Relaxed structures from a DFT study of an interstitial O2 molecule in amorphous Ga-Zn oxide (Ga:Zn = 2:1)

They can include metastable forms and reference structures, such as a clean host or a free molecule. Learned potentials proposed many of the starting structures, and made any amorphous part.

A periodic cell (Ga48O98Zn24, net moment 2 μB), relaxed in r2SCAN:
170
Lattice="12.7739 0 0 0 12.7739 0 0 0 12.7739" pbc="T T T"
Ga 8.863 1.665 0.042
O 4.825 4.084 0.009
O 2.789 1.797 0.101
Ga 0.833 4.443 0.199
O 7.274 4.966 0.289
Ga 4.669 11.63 0.275
O 2.826 11.592 0.428
Ga 9.064 11.467 0.497
Ga 3.617 5.386 0.656
Ga 4.186 8.448 0.718
O 10.807 7.884 0.994
O 0.035 10.025 1.017
O 9.82 0.256 1.142
Ga 1.932 10.035 1.109
O 12.667 0.879 1.175
Ga 7.072 8.955 1.225
Zn 1.597 0.004 1.334
Ga 11.477 6.213 1.292
O 7.678 2.39 1.355
Ga 6.154 3.785 1.433
O 7.711 10.678 1.459
O 2.184 4.346 1.557
Zn 8.3 5.809 1.777
O 5.435 12.402 1.751
O 12.589 3.843 1.873
O 10.088 5.131 1.95
O 8.214 7.742 2.075
O 5.561 8.326 2.067
Ga 11.209 0.7 2.277
Zn 2.7 2.639 2.288
O 3.027 8.933 2.275
O 4.113 5.909 2.429
O 10.362 10.17 2.442
O 4.826 2.933 2.523
Ga 9.813 8.451 2.497
O 12.69 6.461 2.65
O 2.752 0.778 2.702
O 1.314 11.302 2.707
O 6.801 5.073 2.822
Ga 12.276 10.607 2.771
Ga 11.025 3.819 2.864
Zn 4.727 1.033 2.964
Ga 8.389 1.79 2.99
O 10.258 2.158 2.988
Ga 6.618 11.777 3.034
Ga 0.904 4.731 3.209
Zn 2.945 7.249 3.285
Zn 5.981 6.896 3.396
O 8.178 12.749 3.389
O 11.478 12.184 3.513
Zn 4.516 9.527 3.623
Zn 4.096 4.445 3.713
Zn 9.611 11.466 3.778
O 6.278 10.245 3.914
O 2.222 3.476 4.018
O 10.262 7.432 4.011
O 12.665 9.207 4.014
Ga 12.132 7.401 4.141
Ga 2.207 12.191 4.14
O 1.82 6.058 4.243
O 7.605 2.535 4.426
O 12.004 4.31 4.368
O 5.586 0.167 4.458
Zn 7.159 4.379 4.626
O 4.428 7.653 4.631
O 3.441 10.834 4.686
O 7.295 7.527 4.829
Zn 7.392 9.433 5.191
O 2.679 0.801 5.326
O 5.238 4.604 5.266
Ga 8.934 6.898 5.291
O 9.088 10.395 5.276
Zn 7.082 0.964 5.418
O 0.79 11.662 5.405
Ga 1.961 2.514 5.583
O 8.736 5.083 5.6
Ga 0.286 9.902 5.692
O 0.195 1.89 5.846
O 12.546 7.061 5.897
Ga 1.257 5.959 5.974
Zn 4.378 0.333 6.106
Ga 11.97 3.519 6.066
O 10.237 2.675 6.319
Ga 12.751 0.169 6.422
Ga 4.317 7.156 6.363
Ga 3.285 10.34 6.431
O 0.976 4.256 6.517
O 8.272 0.082 6.626
Ga 4.991 3.368 6.575
O 1.749 9.326 6.62
O 10.945 12.566 6.606
Ga 10.185 10.861 6.662
O 9.471 7.784 6.821
O 11.623 9.758 6.764
O 5.726 1.637 6.864
O 3.256 2.949 6.855
O 2.637 6.62 7.023
Ga 9.675 1.126 7.147
Ga 9.363 4.213 7.146
O 4.111 8.879 7.268
O 6.859 9.676 7.347
Zn 11.408 7.844 7.368
O 11.223 4.69 7.458
O 3.561 11.833 7.466
O 5.644 6.878 7.705
Ga 8.448 8.794 7.935
Zn 7.526 11.599 7.904
O 6.015 3.927 7.969
Ga 2.033 8.135 8.075
O 8.442 2.606 8.212
Zn 2.285 3.799 8.24
O 9.216 10.469 8.245
O 0.504 12.626 8.206
Ga 5.616 8.677 8.35
O 8.449 5.332 8.423
Ga 6.586 2.075 8.548
Ga 6.596 5.53 8.556
O 0.249 8.187 8.614
O 0.674 2.934 8.836
Ga 2.238 12.058 8.774
O 10.283 0.91 8.997
Ga 12.211 4.245 8.982
O 6.929 0.233 9.105
O 10.692 7.268 9.265
O 7.803 7.858 9.372
Ga 11.826 12.729 9.443
O 2.031 10.364 9.492
Ga 9.521 2.426 9.743
O 3.266 4.544 9.716
Ga 9.11 6.541 9.688
O 2.687 7.548 9.713
O 0.413 5.638 9.825
Zn 0.167 9.902 9.75
O 11.416 11.006 9.762
O 2.654 0.684 9.87
O 10.836 3.643 10.034
O 5.099 9.146 10.014
O 5.555 2.336 10.085
Ga 12.312 7.235 10.097
Zn 1.231 1.9 10.333
Zn 9.635 10.549 10.306
Zn 4.417 0.886 10.37
O 6.407 5.293 10.444
Ga 2.264 5.901 10.409
O 7.633 10.64 10.563
Zn 3.145 9.206 10.688
Zn 4.79 3.972 10.774
Ga 7.02 12.386 10.822
O 12.516 0.687 10.95
O 8.314 2.674 11.155
Ga 6.438 9.409 11.222
O 9.225 5.589 11.254
O 12.431 8.616 11.27
Ga 7.805 4.43 11.385
O 5.298 12.343 11.455
Zn 10.72 4.386 11.831
O 0.647 2.964 11.92
O 8.321 0.042 12.021
O 2.14 5.59 12.196
Zn 6.263 6.49 12.158
O 10.075 10.322 12.236
O 7.241 8.158 12.279
Ga 12.134 1.734 12.402
O 12.106 5.533 12.502
O 2.659 8.98 12.507
O 3.968 1.643 12.574
O 4.473 6.869 12.585
O 10.513 2.572 12.654
Ga 11.516 9.253 12.716
O 5.32 9.901 12.744

A periodic cell (Ga48O98Zn24, net moment 2 μB), relaxed in HSE06:
170
Lattice="12.7739 0 0 0 12.7739 0 0 0 12.7739" pbc="T T T"
Ga 8.859 1.663 0.034
O 4.833 4.106 0.003
Ga 0.837 4.424 0.21
O 7.281 4.962 0.279
Ga 4.665 11.616 0.272
O 2.825 11.592 0.436
Ga 9.05 11.466 0.484
Ga 3.612 5.38 0.657
Ga 4.19 8.448 0.723
O 10.818 7.869 0.995
O 0.042 10.016 1.027
O 9.8 0.251 1.14
Ga 1.937 10.031 1.112
O 12.647 0.853 1.161
Ga 7.081 8.941 1.219
O 7.678 2.383 1.345
Ga 11.481 6.198 1.302
Zn 1.579 12.764 1.345
Ga 6.152 3.792 1.423
O 7.718 10.659 1.444
O 2.184 4.343 1.562
O 5.432 12.382 1.749
Zn 8.309 5.794 1.768
O 12.599 3.835 1.896
O 10.097 5.12 1.964
O 8.226 7.73 2.057
O 5.57 8.326 2.062
Ga 11.196 0.686 2.263
Zn 2.683 2.647 2.326
O 3.036 8.934 2.275
O 4.109 5.905 2.428
O 4.83 2.929 2.51
Ga 9.82 8.43 2.493
O 10.376 10.141 2.458
O 2.742 0.783 2.681
O 12.678 6.456 2.661
O 1.312 11.295 2.718
O 6.801 5.069 2.81
Ga 12.279 10.595 2.778
Zn 4.718 1.026 2.944
Ga 11.034 3.808 2.873
Ga 8.395 1.774 2.971
O 10.261 2.15 2.97
Ga 6.601 11.785 3.05
Ga 0.901 4.737 3.221
Zn 2.955 7.241 3.289
Zn 5.99 6.904 3.395
O 8.171 12.738 3.374
O 11.469 12.173 3.495
Zn 4.507 9.529 3.632
Zn 4.121 4.437 3.702
Zn 9.605 11.449 3.764
O 6.265 10.253 3.92
O 2.221 3.5 4.041
O 10.267 7.43 4.014
O 12.675 9.205 4.027
Ga 12.135 7.403 4.148
Ga 2.202 12.194 4.14
O 1.795 6.079 4.245
O 7.635 2.525 4.41
O 12.002 4.299 4.378
O 5.585 0.178 4.451
Zn 7.173 4.362 4.611
O 4.427 7.652 4.638
O 3.432 10.843 4.701
O 7.31 7.536 4.816
Zn 7.39 9.439 5.188
O 2.676 0.815 5.305
O 5.26 4.564 5.251
Ga 8.938 6.899 5.289
O 9.078 10.415 5.286
Zn 7.078 0.98 5.413
O 0.783 11.674 5.408
Ga 1.96 2.522 5.59
O 8.739 5.089 5.601
Ga 0.289 9.913 5.697
O 0.2 1.899 5.872
O 12.54 7.061 5.902
Ga 1.25 5.965 5.975
Zn 4.367 0.346 6.1
Ga 11.972 3.524 6.076
O 10.239 2.682 6.337
Ga 12.742 0.176 6.426
Ga 4.301 7.193 6.374
Ga 3.279 10.355 6.444
O 0.974 4.27 6.529
O 8.263 0.105 6.638
Ga 4.99 3.368 6.578
O 1.744 9.35 6.645
O 10.94 12.571 6.609
O 11.616 9.768 6.749
Ga 10.181 10.867 6.664
O 9.461 7.795 6.814
O 5.723 1.642 6.865
O 3.256 2.957 6.854
O 2.623 6.651 7.017
Ga 9.368 4.222 7.142
Ga 9.674 1.132 7.151
O 4.123 8.903 7.263
Zn 11.397 7.859 7.36
O 6.861 9.677 7.352
O 11.225 4.685 7.466
O 3.543 11.849 7.47
O 5.631 6.885 7.704
Ga 8.447 8.801 7.932
Zn 7.527 11.607 7.902
O 6.01 3.934 7.966
Ga 2.003 8.139 8.081
O 8.435 2.61 8.223
Zn 2.293 3.81 8.243
O 9.214 10.471 8.243
O 0.493 12.634 8.206
Ga 5.621 8.68 8.349
O 8.442 5.336 8.41
Ga 6.587 2.082 8.544
Ga 6.592 5.535 8.547
O 0.229 8.204 8.617
Ga 2.22 12.063 8.777
O 0.689 2.958 8.86
O 10.279 0.919 8.996
Ga 12.215 4.252 8.988
O 6.887 0.221 9.112
O 10.676 7.277 9.263
O 7.8 7.853 9.355
Ga 11.816 12.736 9.44
O 2.018 10.382 9.509
Ga 9.522 2.433 9.742
O 3.263 4.575 9.715
Ga 9.102 6.539 9.677
O 2.657 7.557 9.714
O 0.397 5.656 9.832
Zn 0.16 9.911 9.776
O 11.41 11.019 9.766
O 2.666 0.68 9.865
O 10.842 3.638 10.029
O 5.103 9.143 10.01
O 5.536 2.333 10.064
Ga 12.294 7.249 10.087
Zn 4.458 0.826 10.281
Zn 1.237 1.896 10.339
Zn 9.639 10.542 10.317
O 6.413 5.29 10.433
Ga 2.248 5.91 10.42
O 7.633 10.63 10.578
Zn 3.141 9.209 10.687
Zn 4.789 3.978 10.759
Ga 7.019 12.371 10.824
O 12.513 0.693 10.938
O 8.316 2.68 11.15
O 9.225 5.578 11.233
Ga 6.428 9.406 11.227
O 12.412 8.613 11.275
Ga 7.804 4.432 11.377
O 5.297 12.327 11.451
Zn 10.719 4.378 11.826
O 8.319 0.042 12.011
O 0.674 2.931 11.958
O 2.134 5.577 12.2
Zn 6.242 6.474 12.158
O 10.084 10.323 12.248
O 7.22 8.148 12.274
Ga 12.136 1.724 12.397
O 12.106 5.5 12.524
O 2.666 8.988 12.513
O 10.512 2.552 12.633
O 4.46 6.871 12.596
O 4.141 1.587 12.708
O 2.972 1.828 12.733
Ga 11.518 9.249 12.732
O 5.313 9.896 12.739

A periodic cell (Ga48O98Zn24, charge -1, net moment 1 μB), relaxed in r2SCAN:
170
Lattice="12.7739 0 0 0 12.7739 0 0 0 12.7739" pbc="T T T"
Ga 8.862 1.679 0.03
O 4.815 4.117 0.004
O 2.622 1.802 0.111
Ga 0.835 4.506 0.16
O 7.277 4.978 0.275
Ga 4.687 11.674 0.292
O 2.85 11.595 0.441
Ga 9.059 11.484 0.485
Ga 3.62 5.424 0.642
Ga 4.187 8.483 0.721
O 10.799 7.899 0.987
O 0.034 10.025 1.008
O 9.825 0.269 1.133
Ga 1.934 10.069 1.119
O 12.68 0.912 1.171
Ga 7.07 8.972 1.223
Zn 1.669 0.091 1.306
O 7.68 2.401 1.345
Ga 11.484 6.233 1.292
Ga 6.143 3.798 1.411
O 2.163 4.437 1.533
O 7.735 10.679 1.466
O 12.575 3.877 1.83
Zn 8.303 5.822 1.759
O 5.467 12.402 1.778
O 10.092 5.154 1.943
Zn 2.769 2.629 2.087
O 8.213 7.753 2.07
O 5.563 8.35 2.079
Ga 11.22 0.713 2.262
O 3.025 8.938 2.28
O 4.14 5.913 2.431
O 4.83 2.946 2.508
Ga 9.811 8.463 2.493
O 10.377 10.175 2.45
O 12.702 6.48 2.645
O 1.314 11.316 2.679
O 2.776 0.757 2.77
Ga 11.03 3.832 2.842
O 6.814 5.078 2.804
Ga 12.29 10.624 2.761
Zn 4.726 1.044 2.95
Ga 8.393 1.799 2.978
O 10.261 2.172 2.971
Ga 6.614 11.801 3.087
Ga 0.933 4.714 3.164
Zn 2.952 7.247 3.274
Zn 5.967 6.885 3.381
O 8.19 12.761 3.394
O 11.479 12.199 3.5
Zn 4.524 9.53 3.626
Zn 4.061 4.423 3.702
Zn 9.62 11.474 3.769
O 2.227 3.424 3.925
O 6.284 10.257 3.944
O 10.266 7.439 4.007
O 12.676 9.213 4.005
Ga 12.136 7.41 4.133
Ga 2.226 12.208 4.119
O 1.852 6.023 4.227
O 12.014 4.311 4.343
O 7.614 2.546 4.417
O 5.596 0.193 4.473
Zn 7.162 4.389 4.606
O 4.43 7.661 4.627
O 3.446 10.837 4.684
O 7.298 7.524 4.823
O 5.247 4.609 5.24
Zn 7.411 9.427 5.193
Ga 8.938 6.897 5.285
O 9.102 10.4 5.272
O 2.652 0.775 5.394
Zn 7.095 0.991 5.433
O 0.788 11.662 5.377
Ga 1.97 2.51 5.519
O 8.741 5.083 5.593
Ga 0.298 9.909 5.68
O 0.197 1.893 5.812
O 12.566 7.064 5.885
Ga 11.975 3.518 6.039
Ga 1.268 5.944 5.952
Zn 4.38 0.355 6.122
O 10.242 2.674 6.296
Ga 0.017 0.177 6.417
Ga 4.325 7.17 6.359
Ga 3.294 10.362 6.434
O 0.978 4.245 6.491
O 8.301 0.082 6.607
Ga 5.01 3.385 6.563
O 1.758 9.347 6.624
O 10.977 12.57 6.607
O 11.632 9.753 6.747
Ga 10.206 10.871 6.653
O 3.265 2.99 6.789
O 9.479 7.788 6.811
O 5.736 1.652 6.872
O 2.639 6.63 7.002
Ga 9.699 1.128 7.14
Ga 9.366 4.205 7.138
O 4.123 8.892 7.261
O 11.23 4.686 7.437
Zn 11.422 7.844 7.358
O 6.874 9.685 7.351
O 3.595 11.835 7.48
O 5.651 6.891 7.703
Ga 8.464 8.801 7.932
Zn 7.551 11.609 7.897
O 6.006 3.939 7.977
Ga 2.034 8.134 8.054
O 8.443 2.619 8.195
Zn 2.298 3.728 8.232
O 9.239 10.472 8.236
O 0.541 12.642 8.2
O 8.453 5.339 8.41
Ga 5.623 8.692 8.352
Ga 6.567 2.076 8.575
Ga 6.601 5.54 8.555
O 0.26 8.215 8.613
O 0.677 2.923 8.85
Ga 2.292 12.119 8.799
O 10.318 0.942 8.987
Ga 12.224 4.244 8.965
O 7.012 0.26 9.094
O 10.711 7.256 9.245
O 7.823 7.86 9.364
Ga 11.871 12.771 9.441
O 2.046 10.429 9.527
Ga 9.522 2.445 9.725
O 3.285 4.543 9.678
Ga 9.126 6.54 9.675
O 2.704 7.569 9.69
Zn 0.185 9.939 9.744
O 2.694 0.788 9.828
O 0.427 5.656 9.784
O 11.433 11.048 9.75
O 10.818 3.685 10.002
O 5.107 9.154 10.018
O 5.576 2.343 10.123
Ga 12.325 7.249 10.092
Zn 9.651 10.585 10.297
Zn 1.278 1.947 10.41
O 6.414 5.315 10.439
Ga 2.281 5.905 10.355
O 7.641 10.656 10.549
Zn 4.334 1.027 10.699
Zn 3.14 9.23 10.69
Zn 4.787 3.976 10.784
Ga 7.016 12.407 10.802
O 12.542 0.707 10.968
O 8.318 2.688 11.139
O 9.235 5.603 11.25
Ga 6.434 9.448 11.233
O 12.421 8.641 11.252
Ga 7.814 4.444 11.374
O 5.316 12.311 11.447
O 0.511 3.089 11.846
Zn 10.758 4.4 11.812
O 8.317 0.056 12.014
O 2.163 5.615 12.142
Zn 6.268 6.51 12.144
O 10.081 10.344 12.225
O 7.242 8.181 12.274
Ga 12.136 1.768 12.407
O 12.105 5.608 12.476
O 2.655 8.998 12.51
O 10.502 2.593 12.644
O 4.486 6.906 12.592
O 3.899 1.488 12.662
Ga 11.515 9.265 12.71
O 5.331 9.924 12.763

A periodic cell (Ga48O98Zn24, charge -1, net moment 1 μB), relaxed in HSE06:
170
Lattice="12.7739 0 0 0 12.7739 0 0 0 12.7739" pbc="T T T"
Ga 8.86 1.676 0.021
O 4.824 4.133 -0.001
O 2.67 1.842 0.106
Ga 0.837 4.5 0.167
O 7.282 4.969 0.262
Ga 4.688 11.665 0.298
Ga 9.05 11.483 0.468
O 2.854 11.588 0.457
Ga 3.619 5.421 0.643
Ga 4.196 8.484 0.725
O 10.811 7.887 0.988
O 0.043 10.013 1.019
O 9.812 0.262 1.13
Ga 1.942 10.058 1.125
O 12.671 0.895 1.16
Ga 7.085 8.957 1.215
Zn 1.657 0.069 1.323
O 7.684 2.391 1.336
Ga 11.488 6.221 1.302
Ga 6.144 3.797 1.401
O 7.751 10.655 1.441
O 2.159 4.449 1.538
Zn 8.312 5.801 1.748
O 12.585 3.872 1.844
O 5.463 12.384 1.788
O 10.102 5.142 1.957
Zn 2.762 2.635 2.092
O 8.226 7.735 2.051
O 5.576 8.352 2.073
Ga 11.215 0.699 2.248
O 3.038 8.934 2.28
O 4.144 5.907 2.43
O 4.832 2.937 2.488
Ga 9.817 8.441 2.488
O 10.392 10.144 2.467
O 12.693 6.474 2.657
O 1.316 11.302 2.693
O 2.759 0.76 2.772
Ga 11.041 3.819 2.848
O 6.816 5.069 2.79
Ga 12.295 10.609 2.768
Zn 4.711 1.037 2.932
Ga 8.404 1.78 2.959
O 10.269 2.162 2.954
Ga 6.588 11.821 3.126
Ga 0.935 4.716 3.169
Zn 2.966 7.235 3.277
Zn 5.977 6.888 3.374
O 8.184 12.748 3.38
O 11.474 12.186 3.48
Zn 4.519 9.528 3.636
Zn 4.083 4.409 3.69
Zn 9.614 11.456 3.752
O 2.231 3.433 3.93
O 10.27 7.435 4.009
O 12.688 9.208 4.019
O 6.272 10.266 3.954
Ga 12.137 7.412 4.138
Ga 2.223 12.205 4.125
O 1.837 6.032 4.226
O 12.018 4.295 4.347
O 7.646 2.534 4.4
O 5.593 0.211 4.473
Zn 7.178 4.37 4.588
O 4.432 7.656 4.634
O 3.44 10.841 4.701
O 7.314 7.531 4.808
O 5.27 4.561 5.223
Zn 7.412 9.431 5.19
Ga 8.941 6.896 5.283
O 9.096 10.417 5.28
O 2.651 0.781 5.385
Zn 7.093 1.012 5.434
O 0.783 11.671 5.383
Ga 1.972 2.513 5.517
O 8.743 5.087 5.594
Ga 0.304 9.917 5.685
O 0.205 1.9 5.832
Ga 1.265 5.949 5.948
O 12.564 7.063 5.887
Ga 11.981 3.521 6.045
Zn 4.369 0.368 6.132
O 10.247 2.679 6.311
Ga 0.014 0.183 6.423
Ga 4.313 7.207 6.371
Ga 3.291 10.375 6.449
O 0.98 4.257 6.494
O 8.298 0.103 6.612
Ga 5.01 3.384 6.568
O 1.756 9.367 6.649
O 10.977 12.572 6.612
O 11.628 9.758 6.732
Ga 10.206 10.875 6.653
O 3.265 2.995 6.783
O 9.471 7.797 6.803
O 5.734 1.655 6.878
O 2.628 6.658 6.994
Ga 9.704 1.131 7.139
Ga 9.37 4.211 7.134
Zn 11.413 7.855 7.349
O 4.141 8.915 7.255
O 11.233 4.681 7.44
O 6.879 9.685 7.356
O 3.579 11.848 7.489
O 5.641 6.897 7.703
Ga 8.466 8.806 7.929
Zn 7.562 11.618 7.895
O 5.998 3.943 7.979
Ga 2.004 8.134 8.059
O 8.438 2.629 8.201
Zn 2.304 3.743 8.226
O 9.24 10.472 8.234
O 0.534 12.652 8.204
O 8.447 5.344 8.396
Ga 5.631 8.695 8.352
Ga 6.598 5.543 8.545
Ga 6.569 2.076 8.577
O 0.241 8.231 8.616
Ga 2.28 12.127 8.81
O 0.686 2.95 8.859
O 10.317 0.953 8.981
Ga 12.224 4.255 8.969
O 7.003 0.257 9.1
O 10.698 7.263 9.241
O 7.823 7.856 9.348
Ga 11.862 0.003 9.438
O 2.035 10.45 9.552
Ga 9.523 2.452 9.72
O 3.279 4.568 9.674
Ga 9.118 6.538 9.665
O 2.678 7.577 9.689
O 2.691 0.787 9.837
O 0.413 5.674 9.789
Zn 0.18 9.948 9.77
O 11.429 11.059 9.752
O 10.822 3.683 9.996
O 5.112 9.151 10.014
O 5.564 2.344 10.11
Ga 12.308 7.263 10.083
Zn 9.656 10.579 10.306
Zn 1.267 1.948 10.405
O 6.421 5.312 10.428
Ga 2.267 5.913 10.361
O 7.642 10.651 10.563
Zn 4.343 1.01 10.69
Zn 3.138 9.234 10.69
Zn 4.786 3.984 10.769
Ga 7.017 12.399 10.803
O 12.533 0.715 10.958
O 8.324 2.692 11.132
O 9.234 5.592 11.229
Ga 6.427 9.45 11.238
O 12.407 8.639 11.255
Ga 7.814 4.443 11.364
O 5.326 12.309 11.46
Zn 10.759 4.392 11.807
O 0.517 3.078 11.864
O 8.322 0.056 12.002
O 2.162 5.606 12.142
Zn 6.254 6.497 12.14
O 10.097 10.347 12.233
O 7.223 8.173 12.266
Ga 12.135 1.762 12.404
O 12.104 5.587 12.496
O 2.665 9.001 12.517
O 10.5 2.577 12.629
O 4.48 6.905 12.604
O 3.904 1.479 12.664
Ga 11.52 9.261 12.724
O 5.324 9.922 12.757

A periodic cell (Ga48O98Zn24, charge -2), relaxed in r2SCAN:
170
Lattice="12.7739 0 0 0 12.7739 0 0 0 12.7739" pbc="T T T"
Ga 8.862 1.68 0.053
O 4.853 4.169 0.126
Ga 0.86 4.527 0.152
O 2.955 1.691 0.273
O 7.313 4.986 0.305
Ga 4.684 11.693 0.329
O 2.861 11.574 0.433
Ga 9.058 11.483 0.504
Ga 3.633 5.478 0.679
Ga 4.171 8.524 0.724
O 10.786 7.897 0.996
O 0.008 10.008 0.995
O 12.682 0.896 1.149
Ga 1.91 10.096 1.135
Zn 1.765 0.228 1.152
O 9.815 0.266 1.162
Ga 7.068 8.985 1.227
Ga 11.498 6.238 1.306
O 7.698 2.41 1.381
Ga 6.186 3.827 1.477
O 7.72 10.692 1.467
O 2.161 4.534 1.552
O 12.589 3.894 1.847
Zn 8.33 5.844 1.768
O 5.447 12.419 1.824
Zn 2.903 2.711 1.944
O 10.109 5.159 1.966
O 8.205 7.77 2.085
O 5.555 8.392 2.096
Ga 11.24 0.72 2.253
O 3.006 8.925 2.272
O 10.355 10.193 2.444
O 4.171 5.938 2.482
Ga 9.808 8.476 2.502
O 4.893 2.96 2.587
O 1.298 11.311 2.639
O 12.711 6.495 2.661
Ga 12.283 10.636 2.742
O 2.753 0.787 2.756
O 6.854 5.104 2.845
Ga 11.051 3.835 2.86
Zn 4.679 1.056 3.003
Ga 8.412 1.808 3.011
O 10.28 2.174 2.985
Ga 6.597 11.835 3.139
Ga 0.955 4.717 3.173
Zn 2.949 7.259 3.308
Zn 5.959 6.894 3.393
O 8.19 12.772 3.426
O 11.477 12.206 3.499
Zn 4.553 9.526 3.592
Zn 4.057 4.432 3.74
Zn 9.623 11.488 3.782
O 2.253 3.422 3.895
O 10.254 7.447 4.016
O 12.636 9.22 3.999
O 6.296 10.276 3.981
Ga 2.214 12.211 4.05
Ga 12.125 7.412 4.141
O 1.858 6.022 4.258
O 12.025 4.316 4.365
O 5.602 0.209 4.5
O 7.634 2.559 4.453
Zn 7.17 4.402 4.647
O 3.441 10.823 4.594
O 4.433 7.675 4.656
O 7.298 7.53 4.84
Zn 7.424 9.429 5.215
O 5.249 4.64 5.277
Ga 8.937 6.902 5.305
O 9.114 10.402 5.283
O 0.782 11.663 5.335
O 2.66 0.746 5.367
Zn 7.098 1.01 5.47
Ga 1.99 2.477 5.466
O 8.759 5.09 5.623
Ga 0.285 9.918 5.664
O 0.211 1.895 5.804
O 12.546 7.055 5.888
Ga 1.264 5.955 5.986
Zn 4.376 0.341 6.137
Ga 11.986 3.521 6.059
O 10.247 2.675 6.31
Ga 3.313 10.3 6.324
Ga 0.002 0.169 6.378
Ga 4.326 7.132 6.378
O 0.976 4.254 6.527
O 1.762 9.313 6.548
O 8.296 0.082 6.639
Ga 5.01 3.382 6.576
O 10.959 12.581 6.572
O 3.263 2.978 6.749
Ga 10.208 10.877 6.669
O 9.48 7.808 6.823
O 11.644 9.767 6.773
O 5.725 1.643 6.893
O 2.634 6.644 7.027
Ga 9.7 1.133 7.161
Ga 9.375 4.207 7.176
O 4.116 8.873 7.255
Zn 11.424 7.837 7.365
O 6.879 9.68 7.377
O 3.621 11.747 7.391
O 11.244 4.661 7.476
O 5.655 6.881 7.736
Zn 7.547 11.613 7.936
O 6.037 3.924 7.967
Ga 8.471 8.802 7.967
Ga 2.059 8.207 8.077
O 0.515 12.546 8.139
O 8.456 2.608 8.218
Zn 2.287 3.683 8.212
O 9.244 10.481 8.259
O 8.44 5.344 8.431
Ga 5.609 8.69 8.353
Ga 6.557 2.084 8.606
Ga 6.574 5.514 8.618
O 0.262 8.182 8.6
Ga 2.281 11.993 8.676
O 0.703 2.86 8.899
O 10.352 0.941 9.001
Ga 12.254 4.186 8.997
O 7.008 0.265 9.12
O 10.718 7.228 9.246
O 7.858 7.886 9.418
O 2.038 10.269 9.375
Ga 11.933 0.02 9.453
O 2.702 0.644 9.649
O 3.316 4.514 9.628
Ga 9.13 6.528 9.704
O 2.717 7.541 9.689
Zn 0.134 9.91 9.695
Ga 9.527 2.429 9.753
O 0.44 5.625 9.789
O 11.439 11.08 9.791
O 10.818 3.673 10.015
O 5.1 9.161 10.02
O 5.573 2.326 10.144
Ga 12.336 7.214 10.089
Ga 2.308 5.862 10.315
Zn 9.638 10.631 10.31
Zn 1.442 1.953 10.49
O 6.429 5.322 10.481
Zn 4.245 1.012 10.648
O 7.604 10.697 10.567
Zn 3.123 9.185 10.698
Ga 6.979 12.455 10.844
O 12.636 0.71 10.971
Zn 4.555 3.759 10.983
O 8.315 2.68 11.158
O 12.4 8.629 11.23
Ga 6.438 9.443 11.233
O 9.259 5.581 11.27
Ga 7.814 4.44 11.393
O 5.302 12.469 11.557
O 3.074 2.302 11.698
O 0.425 3.147 11.849
Zn 10.806 4.387 11.826
O 8.326 0.06 12.026
O 2.213 5.592 12.109
Zn 6.255 6.486 12.144
O 10.06 10.335 12.227
O 7.223 8.179 12.29
Ga 12.147 1.766 12.392
O 12.126 5.643 12.486
O 2.631 9.012 12.512
O 10.501 2.574 12.647
O 4.492 6.944 12.624
Ga 11.501 9.25 12.694
O 5.324 9.951 12.751
